Relaxed structures from a DFT study of these cases:
- a 2-atom Pt cluster on bare MgO(100)
- a single Pt adatom on bare MgO(100)
- a 3-atom Pt cluster on bare MgO(100)
- a 4-atom Pt cluster on bare MgO(100)
- a 5-atom Pt cluster on bare MgO(100)
- a 6-atom Pt cluster on bare MgO(100)

They can include metastable forms and reference structures, such as a clean host or a free molecule. Learned potentials proposed many of the starting structures, and made any amorphous part.

A slab (Mg48O48Pt), relaxed in r2SCAN+rVV10 with the first 32 atoms held:
97
Lattice="11.8655 0 0 0 11.8655 0 0 0 22.7" pbc="T T F"
O 1.465 1.476 2
O 4.431 1.476 2
O 7.398 1.476 2
O 10.364 1.476 2
Mg 2.948 2.96 2.04
Mg 5.915 2.96 2.04
Mg 8.881 2.96 2.04
Mg 11.847 2.96 2.04
O 1.465 4.443 2
O 4.431 4.443 2
O 7.398 4.443 2
O 10.364 4.443 2
Mg 2.948 5.926 2.04
Mg 5.915 5.926 2.04
Mg 8.881 5.926 2.04
Mg 11.847 5.926 2.04
O 1.465 7.409 2
O 4.431 7.409 2
O 7.398 7.409 2
O 10.364 7.409 2
Mg 2.948 8.892 2.04
Mg 5.915 8.892 2.04
Mg 8.881 8.892 2.04
Mg 11.847 8.892 2.04
O 1.465 10.376 2
O 4.431 10.376 2
O 7.398 10.376 2
O 10.364 10.376 2
Mg 2.948 11.859 2.04
Mg 5.915 11.859 2.04
Mg 8.881 11.859 2.04
Mg 11.847 11.859 2.04
Mg 1.465 1.475 4.119
Mg 4.43 1.475 4.119
Mg 7.398 1.479 4.131
Mg 10.366 1.475 4.12
O 2.948 2.958 4.118
O 5.921 2.966 4.136
O 8.875 2.966 4.136
O 11.847 2.958 4.118
Mg 1.465 4.443 4.117
Mg 4.434 4.443 4.131
Mg 7.398 4.443 4.082
Mg 10.361 4.443 4.131
O 2.948 5.928 4.118
O 5.921 5.92 4.136
O 8.875 5.92 4.136
O 11.847 5.928 4.118
Mg 1.465 7.41 4.119
Mg 4.43 7.411 4.12
Mg 7.398 7.406 4.131
Mg 10.366 7.411 4.12
O 2.947 8.893 4.119
O 5.912 8.893 4.118
O 8.883 8.893 4.118
O 11.848 8.893 4.119
Mg 1.465 10.376 4.119
Mg 4.43 10.376 4.119
Mg 7.398 10.376 4.117
Mg 10.365 10.376 4.119
O 2.947 11.858 4.119
O 5.912 11.859 4.118
O 8.883 11.859 4.118
O 11.848 11.858 4.119
O 1.465 1.476 6.239
O 4.419 1.464 6.241
O 7.398 1.465 6.226
O 10.376 1.464 6.241
Mg 2.939 2.961 6.2
Mg 11.856 2.961 6.2
O 1.465 4.443 6.237
O 4.42 4.443 6.226
O 7.398 4.443 6.209
O 10.375 4.443 6.226
Mg 2.939 5.925 6.2
Mg 11.856 5.925 6.2
O 1.465 7.409 6.239
O 4.419 7.421 6.241
O 7.398 7.42 6.226
O 10.376 7.421 6.241
Mg 2.946 8.895 6.202
Mg 5.916 8.901 6.2
Mg 8.88 8.901 6.2
Mg 11.85 8.895 6.202
O 1.465 10.376 6.241
O 4.431 10.376 6.239
O 7.398 10.376 6.237
O 10.364 10.376 6.239
Mg 5.916 11.85 6.2
Mg 8.88 11.85 6.2
Mg 2.946 11.856 6.202
Mg 11.85 11.856 6.202
Mg 5.866 2.911 6.253
Mg 8.93 2.911 6.253
Mg 5.866 5.975 6.253
Mg 8.93 5.975 6.254
Pt 7.398 4.443 8.155

A slab (Mg48O48Pt), relaxed in PBEsol with the first 32 atoms held:
97
Lattice="11.8655 0 0 0 11.8655 0 0 0 22.7" pbc="T T F"
O 1.465 1.476 2
O 4.431 1.476 2
O 7.398 1.476 2
O 10.364 1.476 2
Mg 2.948 2.96 2.04
Mg 5.915 2.96 2.04
Mg 8.881 2.96 2.04
Mg 11.847 2.96 2.04
O 1.465 4.443 2
O 4.431 4.443 2
O 7.398 4.443 2
O 10.364 4.443 2
Mg 2.948 5.926 2.04
Mg 5.915 5.926 2.04
Mg 8.881 5.926 2.04
Mg 11.847 5.926 2.04
O 1.465 7.409 2
O 4.431 7.409 2
O 7.398 7.409 2
O 10.364 7.409 2
Mg 2.948 8.892 2.04
Mg 5.915 8.892 2.04
Mg 8.881 8.892 2.04
Mg 11.847 8.892 2.04
O 1.465 10.376 2
O 4.431 10.376 2
O 7.398 10.376 2
O 10.364 10.376 2
Mg 2.948 11.859 2.04
Mg 5.915 11.859 2.04
Mg 8.881 11.859 2.04
Mg 11.847 11.859 2.04
Mg 1.465 1.475 4.133
Mg 4.43 1.475 4.134
Mg 7.398 1.48 4.146
Mg 10.365 1.475 4.134
O 2.948 2.958 4.131
O 11.847 2.958 4.131
Mg 1.465 4.443 4.131
Mg 4.434 4.443 4.146
Mg 7.398 4.443 4.092
Mg 10.361 4.443 4.146
O 2.948 5.928 4.131
O 11.847 5.928 4.131
Mg 1.465 7.41 4.133
Mg 4.43 7.41 4.134
Mg 7.398 7.406 4.146
Mg 10.365 7.41 4.135
O 2.947 8.893 4.132
O 5.912 8.892 4.131
O 8.883 8.892 4.131
O 11.848 8.893 4.132
Mg 1.465 10.376 4.132
Mg 4.43 10.376 4.133
Mg 7.398 10.376 4.131
Mg 10.366 10.376 4.133
O 2.947 11.858 4.132
O 5.912 11.859 4.131
O 8.883 11.859 4.131
O 11.848 11.858 4.132
O 5.921 2.966 4.151
O 8.874 2.966 4.151
O 5.921 5.919 4.151
O 8.874 5.919 4.151
Mg 2.939 2.96 6.225
Mg 11.857 2.96 6.225
O 7.398 4.443 6.232
Mg 2.939 5.925 6.225
Mg 11.857 5.925 6.225
Mg 2.946 8.895 6.226
Mg 5.915 8.902 6.225
Mg 8.88 8.902 6.225
Mg 11.85 8.895 6.227
Mg 5.915 11.85 6.225
Mg 8.88 11.85 6.225
Mg 2.946 11.856 6.226
Mg 11.85 11.856 6.226
O 1.465 1.476 6.268
O 4.418 1.463 6.271
O 7.398 1.464 6.255
O 10.377 1.463 6.271
Mg 5.865 2.91 6.284
Mg 8.93 2.91 6.284
O 1.465 4.443 6.266
O 4.418 4.443 6.255
O 10.377 4.443 6.255
Mg 5.865 5.975 6.284
Mg 8.93 5.975 6.285
O 1.465 7.41 6.268
O 4.418 7.422 6.271
O 7.398 7.422 6.255
O 10.377 7.422 6.271
O 1.465 10.376 6.27
O 4.431 10.376 6.268
O 7.398 10.376 6.266
O 10.364 10.376 6.268
Pt 7.398 4.443 8.168

A slab (Mg48O48Pt), relaxed in rev-vdW-DF2 with the first 32 atoms held:
97
Lattice="11.8655 0 0 0 11.8655 0 0 0 22.7" pbc="T T F"
O 1.465 1.476 2
O 4.431 1.476 2
O 7.398 1.476 2
O 10.364 1.476 2
Mg 2.948 2.96 2.04
Mg 5.915 2.96 2.04
Mg 8.881 2.96 2.04
Mg 11.847 2.96 2.04
O 1.465 4.443 2
O 4.431 4.443 2
O 7.398 4.443 2
O 10.364 4.443 2
Mg 2.948 5.926 2.04
Mg 5.915 5.926 2.04
Mg 8.881 5.926 2.04
Mg 11.847 5.926 2.04
O 1.465 7.409 2
O 4.431 7.409 2
O 7.398 7.409 2
O 10.364 7.409 2
Mg 2.948 8.892 2.04
Mg 5.915 8.892 2.04
Mg 8.881 8.892 2.04
Mg 11.847 8.892 2.04
O 1.465 10.376 2
O 4.431 10.376 2
O 7.398 10.376 2
O 10.364 10.376 2
Mg 2.948 11.859 2.04
Mg 5.915 11.859 2.04
Mg 8.881 11.859 2.04
Mg 11.847 11.859 2.04
Mg 1.465 1.475 4.149
Mg 4.43 1.475 4.15
O 2.948 2.958 4.148
O 11.847 2.958 4.148
Mg 1.465 4.443 4.146
Mg 7.398 4.443 4.11
O 2.948 5.928 4.148
O 11.847 5.928 4.148
Mg 1.465 7.411 4.149
O 2.947 8.893 4.149
O 5.912 8.892 4.148
O 8.883 8.892 4.148
O 11.848 8.893 4.149
Mg 1.465 10.376 4.148
Mg 4.43 10.376 4.149
Mg 7.398 10.376 4.146
Mg 10.366 10.376 4.149
O 2.947 11.858 4.149
O 5.912 11.859 4.148
O 8.883 11.859 4.148
O 11.848 11.858 4.149
Mg 7.398 1.479 4.162
Mg 10.365 1.475 4.15
O 5.922 2.967 4.168
O 8.874 2.967 4.168
Mg 4.434 4.443 4.162
Mg 10.361 4.443 4.163
O 5.922 5.919 4.168
O 8.874 5.919 4.168
Mg 4.43 7.41 4.15
Mg 7.398 7.406 4.163
Mg 10.365 7.41 4.15
O 1.465 1.476 6.297
O 4.419 1.464 6.3
O 7.398 1.466 6.282
O 10.377 1.464 6.3
Mg 5.866 2.911 6.319
Mg 8.93 2.911 6.319
Mg 2.939 2.961 6.261
Mg 11.856 2.961 6.261
O 1.465 4.443 6.295
O 4.421 4.443 6.282
O 7.398 4.443 6.285
O 10.375 4.443 6.282
Mg 2.939 5.925 6.261
Mg 11.856 5.925 6.261
Mg 5.866 5.974 6.319
Mg 8.93 5.975 6.319
O 1.465 7.409 6.297
O 4.419 7.422 6.3
O 7.398 7.42 6.282
O 10.377 7.422 6.3
Mg 2.946 8.895 6.263
Mg 5.915 8.901 6.261
Mg 8.88 8.901 6.261
Mg 11.85 8.895 6.263
O 1.465 10.376 6.3
O 4.431 10.376 6.297
O 7.398 10.376 6.295
O 10.364 10.376 6.297
Mg 5.915 11.85 6.261
Mg 8.88 11.85 6.261
Mg 2.946 11.856 6.263
Mg 11.85 11.856 6.263
Pt 7.398 4.443 8.248

A slab (Mg48O48Pt2, net moment 2 μB), relaxed in r2SCAN+rVV10 with the first 32 atoms held:
98
Lattice="11.8655 0 0 0 11.8655 0 0 0 22.7" pbc="T T F"
O 1.465 1.476 2
O 4.431 1.476 2
O 7.398 1.476 2
O 10.364 1.476 2
Mg 2.948 2.96 2.04
Mg 5.915 2.96 2.04
Mg 8.881 2.96 2.04
Mg 11.847 2.96 2.04
O 1.465 4.443 2
O 4.431 4.443 2
O 7.398 4.443 2
O 10.364 4.443 2
Mg 2.948 5.926 2.04
Mg 5.915 5.926 2.04
Mg 8.881 5.926 2.04
Mg 11.847 5.926 2.04
O 1.465 7.409 2
O 4.431 7.409 2
O 7.398 7.409 2
O 10.364 7.409 2
Mg 2.948 8.892 2.04
Mg 5.915 8.892 2.04
Mg 8.881 8.892 2.04
Mg 11.847 8.892 2.04
O 1.465 10.376 2
O 4.431 10.376 2
O 7.398 10.376 2
O 10.364 10.376 2
Mg 2.948 11.859 2.04
Mg 5.915 11.859 2.04
Mg 8.881 11.859 2.04
Mg 11.847 11.859 2.04
Mg 1.465 1.479 4.113
Mg 4.426 1.482 4.119
Mg 7.398 1.48 4.106
Mg 10.369 1.482 4.119
O 2.945 2.964 4.112
O 5.913 2.959 4.122
O 8.882 2.959 4.122
O 11.85 2.964 4.112
Mg 1.465 4.444 4.115
Mg 4.428 4.444 4.117
Mg 7.398 4.438 4.126
Mg 10.367 4.444 4.118
O 2.947 5.927 4.115
O 5.914 5.926 4.119
O 8.882 5.926 4.12
O 11.848 5.927 4.115
Mg 1.465 7.407 4.116
Mg 4.427 7.404 4.116
Mg 7.398 7.406 4.127
Mg 10.369 7.404 4.117
O 2.948 8.889 4.114
O 5.921 8.896 4.13
O 8.875 8.896 4.131
O 11.848 8.889 4.114
Mg 1.465 10.374 4.112
Mg 4.428 10.375 4.124
Mg 7.398 10.378 4.11
Mg 10.367 10.375 4.124
O 2.947 11.858 4.112
O 5.926 11.854 4.149
O 8.87 11.854 4.149
O 11.848 11.858 4.111
O 1.465 1.477 6.227
O 4.399 1.49 6.209
O 7.398 1.517 6.189
O 10.397 1.49 6.209
Mg 2.937 2.962 6.198
Mg 5.873 2.992 6.228
Mg 8.922 2.992 6.228
Mg 11.858 2.962 6.198
O 1.465 4.444 6.232
O 7.398 4.442 6.241
O 4.421 4.451 6.231
O 10.374 4.451 6.231
Mg 2.943 5.925 6.2
Mg 5.914 5.919 6.205
Mg 8.881 5.919 6.205
Mg 11.852 5.925 6.2
O 1.465 7.41 6.233
O 4.421 7.399 6.235
O 7.398 7.394 6.241
O 10.374 7.399 6.235
Mg 5.867 8.843 6.217
Mg 8.929 8.843 6.217
Mg 2.937 8.892 6.197
Mg 11.859 8.892 6.197
O 1.465 10.375 6.227
O 4.412 10.367 6.219
O 10.384 10.366 6.219
Mg 0.002 11.86 6.195
Mg 2.927 11.86 6.194
Mg 5.804 0.026 6.264
Mg 8.991 0.026 6.264
O 7.398 10.257 6.279
Pt 7.397 10.981 8.202
Pt 7.397 1.583 8.371

A slab (Mg48O48Pt2, net moment 2 μB), relaxed in r2SCAN+rVV10 with the first 32 atoms held:
98
Lattice="11.8655 0 0 0 11.8655 0 0 0 22.7" pbc="T T F"
O 1.465 1.476 2
O 4.431 1.476 2
O 7.398 1.476 2
O 10.364 1.476 2
Mg 2.948 2.96 2.04
Mg 5.915 2.96 2.04
Mg 8.881 2.96 2.04
Mg 11.847 2.96 2.04
O 1.465 4.443 2
O 4.431 4.443 2
O 7.398 4.443 2
O 10.364 4.443 2
Mg 2.948 5.926 2.04
Mg 5.915 5.926 2.04
Mg 8.881 5.926 2.04
Mg 11.847 5.926 2.04
O 1.465 7.409 2
O 4.431 7.409 2
O 7.398 7.409 2
O 10.364 7.409 2
Mg 2.948 8.892 2.04
Mg 5.915 8.892 2.04
Mg 8.881 8.892 2.04
Mg 11.847 8.892 2.04
O 1.465 10.376 2
O 4.431 10.376 2
O 7.398 10.376 2
O 10.364 10.376 2
Mg 2.948 11.859 2.04
Mg 5.915 11.859 2.04
Mg 8.881 11.859 2.04
Mg 11.847 11.859 2.04
Mg 1.47 1.472 4.117
Mg 4.431 1.475 4.12
Mg 7.393 1.472 4.117
Mg 10.364 1.476 4.128
O 2.948 2.958 4.118
O 5.915 2.958 4.118
O 8.887 2.966 4.136
O 11.841 2.966 4.136
Mg 1.465 4.443 4.128
Mg 4.431 4.443 4.118
Mg 7.397 4.443 4.128
Mg 10.364 4.443 4.093
O 2.948 5.928 4.119
O 5.915 5.927 4.118
O 8.887 5.92 4.136
O 11.841 5.92 4.136
Mg 1.47 7.414 4.118
Mg 4.431 7.411 4.12
Mg 7.393 7.414 4.118
Mg 10.364 7.409 4.128
O 2.949 8.893 4.118
O 5.913 8.893 4.118
O 8.88 8.892 4.119
O 11.849 8.892 4.118
Mg 1.467 10.376 4.12
Mg 4.431 10.376 4.118
Mg 7.396 10.376 4.12
Mg 10.364 10.376 4.118
O 2.949 11.857 4.118
O 5.913 11.857 4.118
O 8.879 11.859 4.119
O 11.849 11.859 4.119
O 1.479 1.462 6.234
O 4.431 1.476 6.236
O 7.384 1.463 6.234
O 10.364 1.474 6.225
Mg 0.042 2.899 6.235
Mg 8.821 2.899 6.234
Mg 2.959 2.96 6.204
Mg 5.904 2.96 6.204
O 1.467 4.443 6.225
O 4.431 4.443 6.234
O 7.396 4.443 6.226
Mg 2.959 5.926 6.204
Mg 5.904 5.926 6.204
Mg 0.042 5.986 6.234
Mg 8.821 5.986 6.233
O 1.479 7.423 6.234
O 4.431 7.409 6.236
O 7.384 7.423 6.235
O 10.364 7.411 6.226
Mg 2.951 8.896 6.204
Mg 5.911 8.896 6.204
Mg 8.881 8.903 6.205
Mg 11.847 8.903 6.205
O 1.465 10.375 6.236
O 4.431 10.376 6.237
O 7.398 10.375 6.236
O 10.364 10.375 6.234
Mg 8.881 11.848 6.204
Mg 11.847 11.848 6.204
Mg 2.951 11.855 6.204
Mg 5.911 11.855 6.204
O 10.362 4.445 6.253
Pt 10.374 4.433 8.249
Pt 10.401 4.405 10.556

A slab (Mg48O48Pt2, net moment 2 μB), relaxed in r2SCAN+rVV10 with the first 32 atoms held:
98
Lattice="11.8655 0 0 0 11.8655 0 0 0 22.7" pbc="T T F"
O 1.465 1.476 2
O 4.431 1.476 2
O 7.398 1.476 2
O 10.364 1.476 2
Mg 2.948 2.96 2.04
Mg 5.915 2.96 2.04
Mg 8.881 2.96 2.04
Mg 11.847 2.96 2.04
O 1.465 4.443 2
O 4.431 4.443 2
O 7.398 4.443 2
O 10.364 4.443 2
Mg 2.948 5.926 2.04
Mg 5.915 5.926 2.04
Mg 8.881 5.926 2.04
Mg 11.847 5.926 2.04
O 1.465 7.409 2
O 4.431 7.409 2
O 7.398 7.409 2
O 10.364 7.409 2
Mg 2.948 8.892 2.04
Mg 5.915 8.892 2.04
Mg 8.881 8.892 2.04
Mg 11.847 8.892 2.04
O 1.465 10.376 2
O 4.431 10.376 2
O 7.398 10.376 2
O 10.364 10.376 2
Mg 2.948 11.859 2.04
Mg 5.915 11.859 2.04
Mg 8.881 11.859 2.04
Mg 11.847 11.859 2.04
Mg 1.465 1.476 4.119
Mg 4.43 1.476 4.12
Mg 7.398 1.476 4.118
Mg 10.366 1.476 4.12
O 2.947 2.958 4.118
O 5.913 2.96 4.118
O 8.882 2.96 4.119
O 11.849 2.958 4.118
Mg 1.465 4.441 4.12
Mg 4.426 4.437 4.117
Mg 7.399 4.443 4.128
Mg 10.369 4.439 4.119
O 2.949 5.925 4.119
O 5.92 5.933 4.135
O 8.873 5.933 4.139
O 11.848 5.924 4.117
Mg 1.464 7.409 4.118
Mg 4.43 7.409 4.127
Mg 7.399 7.409 4.092
Mg 10.364 7.409 4.13
O 2.949 8.893 4.119
O 5.92 8.885 4.135
O 8.873 8.886 4.139
O 11.848 8.895 4.117
Mg 1.465 10.377 4.12
Mg 4.426 10.381 4.117
Mg 7.399 10.376 4.129
Mg 10.369 10.38 4.119
O 2.947 11.86 4.118
O 5.913 11.858 4.119
O 8.882 11.858 4.119
O 11.849 11.86 4.118
Mg 5.915 0.004 6.204
Mg 8.881 0.004 6.205
O 1.465 1.477 6.238
O 4.431 1.476 6.236
O 7.398 1.476 6.234
O 10.364 1.476 6.236
Mg 5.915 2.949 6.204
Mg 8.881 2.949 6.205
Mg 2.945 2.956 6.204
Mg 11.851 2.956 6.204
O 1.466 4.443 6.236
O 4.419 4.43 6.235
O 7.396 4.44 6.227
O 10.379 4.428 6.234
Mg 2.937 5.926 6.205
Mg 5.856 5.868 6.225
Mg 8.944 5.865 6.243
Mg 11.858 5.927 6.205
O 1.466 7.409 6.234
O 4.43 7.409 6.231
O 10.37 7.409 6.218
Mg 2.937 8.892 6.205
Mg 11.858 8.892 6.205
Mg 5.856 8.951 6.227
Mg 8.945 8.955 6.246
O 1.466 10.376 6.236
O 4.418 10.388 6.234
O 7.396 10.378 6.226
O 10.379 10.391 6.234
Mg 2.945 11.862 6.204
Mg 11.851 11.862 6.205
O 7.367 7.406 6.257
Pt 7.54 7.425 8.247
Pt 7.944 7.482 10.519

A slab (Mg48O48Pt2, net moment 2 μB), relaxed in PBEsol with the first 32 atoms held:
98
Lattice="11.8655 0 0 0 11.8655 0 0 0 22.7" pbc="T T F"
O 1.465 1.476 2
O 4.431 1.476 2
O 7.398 1.476 2
O 10.364 1.476 2
Mg 2.948 2.96 2.04
Mg 5.915 2.96 2.04
Mg 8.881 2.96 2.04
Mg 11.847 2.96 2.04
O 1.465 4.443 2
O 4.431 4.443 2
O 7.398 4.443 2
O 10.364 4.443 2
Mg 2.948 5.926 2.04
Mg 5.915 5.926 2.04
Mg 8.881 5.926 2.04
Mg 11.847 5.926 2.04
O 1.465 7.409 2
O 4.431 7.409 2
O 7.398 7.409 2
O 10.364 7.409 2
Mg 2.948 8.892 2.04
Mg 5.915 8.892 2.04
Mg 8.881 8.892 2.04
Mg 11.847 8.892 2.04
O 1.465 10.376 2
O 4.431 10.376 2
O 7.398 10.376 2
O 10.364 10.376 2
Mg 2.948 11.859 2.04
Mg 5.915 11.859 2.04
Mg 8.881 11.859 2.04
Mg 11.847 11.859 2.04
Mg 1.465 1.479 4.128
Mg 4.426 1.482 4.134
Mg 7.398 1.481 4.12
Mg 10.369 1.482 4.134
O 2.945 2.964 4.125
O 5.915 2.958 4.139
O 8.881 2.958 4.139
O 11.85 2.964 4.125
Mg 1.465 4.444 4.13
Mg 4.428 4.444 4.132
Mg 7.398 4.438 4.141
Mg 10.367 4.444 4.133
O 2.947 5.927 4.129
O 5.914 5.925 4.133
O 8.882 5.926 4.133
O 11.848 5.927 4.129
Mg 1.465 7.407 4.131
Mg 4.427 7.405 4.132
Mg 7.398 7.406 4.143
Mg 10.368 7.404 4.132
O 2.948 8.889 4.127
O 5.921 8.897 4.146
O 8.874 8.897 4.146
O 11.848 8.889 4.127
Mg 1.465 10.374 4.127
Mg 4.428 10.375 4.139
Mg 7.398 10.378 4.124
Mg 10.367 10.374 4.139
O 2.947 11.858 4.125
O 11.848 11.858 4.125
O 5.928 11.855 4.168
O 8.868 11.855 4.168
O 4.396 1.492 6.237
O 7.398 1.52 6.222
O 10.4 1.491 6.237
Mg 2.936 2.963 6.224
Mg 11.859 2.963 6.224
Mg 2.943 5.925 6.226
Mg 5.914 5.919 6.232
Mg 8.882 5.919 6.232
Mg 11.853 5.925 6.226
Mg 5.865 8.841 6.249
Mg 8.931 8.842 6.249
Mg 2.936 8.891 6.223
Mg 11.86 8.891 6.223
O 4.408 10.364 6.246
O 10.388 10.364 6.246
Mg 0.004 11.86 6.221
Mg 2.926 11.86 6.221
Mg 5.8 0.025 6.296
Mg 8.995 0.025 6.297
O 1.465 1.477 6.258
Mg 5.871 2.994 6.261
Mg 8.925 2.994 6.261
O 1.465 4.444 6.263
O 7.398 4.442 6.272
O 4.419 4.453 6.262
O 10.376 4.453 6.262
O 1.465 7.409 6.264
O 4.419 7.398 6.266
O 7.398 7.392 6.27
O 10.376 7.398 6.266
O 7.398 10.248 6.316
O 1.465 10.375 6.259
Pt 7.397 10.991 8.223
Pt 7.397 1.58 8.372

A slab (Mg48O48Pt2, net moment 2 μB), relaxed in rev-vdW-DF2 with the first 32 atoms held:
98
Lattice="11.8655 0 0 0 11.8655 0 0 0 22.7" pbc="T T F"
O 1.465 1.476 2
O 4.431 1.476 2
O 7.398 1.476 2
O 10.364 1.476 2
Mg 2.948 2.96 2.04
Mg 5.915 2.96 2.04
Mg 8.881 2.96 2.04
Mg 11.847 2.96 2.04
O 1.465 4.443 2
O 4.431 4.443 2
O 7.398 4.443 2
O 10.364 4.443 2
Mg 2.948 5.926 2.04
Mg 5.915 5.926 2.04
Mg 8.881 5.926 2.04
Mg 11.847 5.926 2.04
O 1.465 7.409 2
O 4.431 7.409 2
O 7.398 7.409 2
O 10.364 7.409 2
Mg 2.948 8.892 2.04
Mg 5.915 8.892 2.04
Mg 8.881 8.892 2.04
Mg 11.847 8.892 2.04
O 1.465 10.376 2
O 4.431 10.376 2
O 7.398 10.376 2
O 10.364 10.376 2
Mg 2.948 11.859 2.04
Mg 5.915 11.859 2.04
Mg 8.881 11.859 2.04
Mg 11.847 11.859 2.04
Mg 1.465 1.479 4.144
Mg 7.398 1.48 4.137
O 2.945 2.964 4.143
O 11.85 2.964 4.142
Mg 1.465 4.444 4.146
Mg 4.428 4.444 4.148
Mg 10.367 4.444 4.149
O 2.947 5.927 4.146
O 11.848 5.927 4.146
Mg 1.465 7.407 4.147
Mg 4.427 7.405 4.147
Mg 10.368 7.404 4.148
O 2.948 8.889 4.145
O 11.848 8.889 4.145
Mg 1.465 10.374 4.143
Mg 7.398 10.378 4.14
O 2.947 11.858 4.142
O 11.848 11.858 4.142
Mg 4.427 1.481 4.15
Mg 10.369 1.481 4.15
O 5.914 2.959 4.154
O 8.881 2.959 4.154
Mg 7.398 4.438 4.157
O 5.914 5.926 4.15
O 8.882 5.926 4.151
Mg 7.398 7.406 4.158
O 5.921 8.896 4.162
O 8.875 8.896 4.162
Mg 4.429 10.375 4.155
Mg 10.366 10.375 4.155
O 5.926 11.855 4.183
O 8.869 11.855 4.183
Mg 5.805 0.025 6.332
Mg 8.99 0.025 6.332
O 1.465 1.477 6.288
O 4.399 1.49 6.267
O 7.398 1.514 6.252
O 10.396 1.49 6.268
Mg 2.937 2.962 6.261
Mg 5.873 2.992 6.295
Mg 8.922 2.992 6.295
Mg 11.858 2.962 6.261
O 1.465 4.444 6.293
O 7.398 4.442 6.3
O 4.421 4.452 6.291
O 10.374 4.452 6.292
Mg 2.943 5.925 6.263
Mg 5.914 5.919 6.269
Mg 8.881 5.919 6.269
Mg 11.852 5.925 6.263
O 1.465 7.409 6.293
O 4.421 7.399 6.296
O 7.398 7.393 6.301
O 10.375 7.399 6.296
Mg 5.867 8.843 6.282
Mg 8.929 8.844 6.282
Mg 2.937 8.892 6.26
Mg 11.859 8.892 6.26
O 7.398 10.258 6.345
O 1.465 10.375 6.288
O 4.411 10.366 6.276
O 10.385 10.366 6.277
Mg 0.002 11.86 6.257
Mg 2.927 11.86 6.257
Pt 7.397 10.992 8.292
Pt 7.397 1.611 8.455

A slab (Mg48O48Pt2, net moment 2 μB), relaxed in PBEsol with the first 32 atoms held:
98
Lattice="11.8655 0 0 0 11.8655 0 0 0 22.7" pbc="T T F"
O 1.465 1.476 2
O 4.431 1.476 2
O 7.398 1.476 2
O 10.364 1.476 2
Mg 2.948 2.96 2.04
Mg 5.915 2.96 2.04
Mg 8.881 2.96 2.04
Mg 11.847 2.96 2.04
O 1.465 4.443 2
O 4.431 4.443 2
O 7.398 4.443 2
O 10.364 4.443 2
Mg 2.948 5.926 2.04
Mg 5.915 5.926 2.04
Mg 8.881 5.926 2.04
Mg 11.847 5.926 2.04
O 1.465 7.409 2
O 4.431 7.409 2
O 7.398 7.409 2
O 10.364 7.409 2
Mg 2.948 8.892 2.04
Mg 5.915 8.892 2.04
Mg 8.881 8.892 2.04
Mg 11.847 8.892 2.04
O 1.465 10.376 2
O 4.431 10.376 2
O 7.398 10.376 2
O 10.364 10.376 2
Mg 2.948 11.859 2.04
Mg 5.915 11.859 2.04
Mg 8.881 11.859 2.04
Mg 11.847 11.859 2.04
Mg 1.47 1.472 4.132
Mg 4.431 1.474 4.134
Mg 7.393 1.472 4.132
Mg 10.364 1.476 4.143
O 2.948 2.958 4.132
O 5.915 2.958 4.131
Mg 1.465 4.443 4.144
Mg 4.431 4.443 4.132
Mg 7.398 4.443 4.144
Mg 10.364 4.443 4.102
O 2.948 5.928 4.132
O 5.915 5.928 4.132
Mg 1.47 7.414 4.132
Mg 4.431 7.411 4.134
Mg 7.393 7.414 4.132
Mg 10.364 7.409 4.144
O 2.949 8.894 4.13
O 5.913 8.894 4.13
O 8.88 8.892 4.132
O 11.849 8.892 4.132
Mg 1.467 10.376 4.134
Mg 4.431 10.376 4.132
Mg 7.396 10.376 4.134
Mg 10.364 10.376 4.132
O 2.949 11.857 4.131
O 5.913 11.857 4.13
O 8.879 11.859 4.132
O 11.849 11.859 4.132
O 8.888 2.967 4.152
O 11.84 2.967 4.152
O 8.888 5.919 4.152
O 11.84 5.919 4.152
Mg 2.96 2.959 6.229
Mg 5.903 2.959 6.229
Mg 2.96 5.926 6.229
Mg 5.903 5.926 6.229
Mg 2.952 8.896 6.229
Mg 5.911 8.896 6.229
Mg 8.881 8.904 6.229
Mg 11.848 8.904 6.229
Mg 8.881 11.847 6.229
Mg 11.848 11.847 6.229
Mg 2.952 11.855 6.229
Mg 5.911 11.855 6.229
O 1.481 1.461 6.264
O 4.431 1.476 6.265
O 7.382 1.461 6.264
O 10.364 1.473 6.254
Mg 0.044 2.897 6.268
Mg 8.819 2.897 6.267
O 1.469 4.443 6.254
O 4.431 4.443 6.263
O 7.394 4.443 6.254
O 10.362 4.445 6.282
Mg 0.044 5.988 6.267
Mg 8.819 5.988 6.266
O 1.48 7.425 6.264
O 4.431 7.41 6.265
O 7.382 7.425 6.264
O 10.364 7.413 6.255
O 1.465 10.375 6.265
O 4.431 10.376 6.267
O 7.397 10.375 6.265
O 10.364 10.375 6.264
Pt 10.372 4.433 8.261
Pt 10.393 4.408 10.57
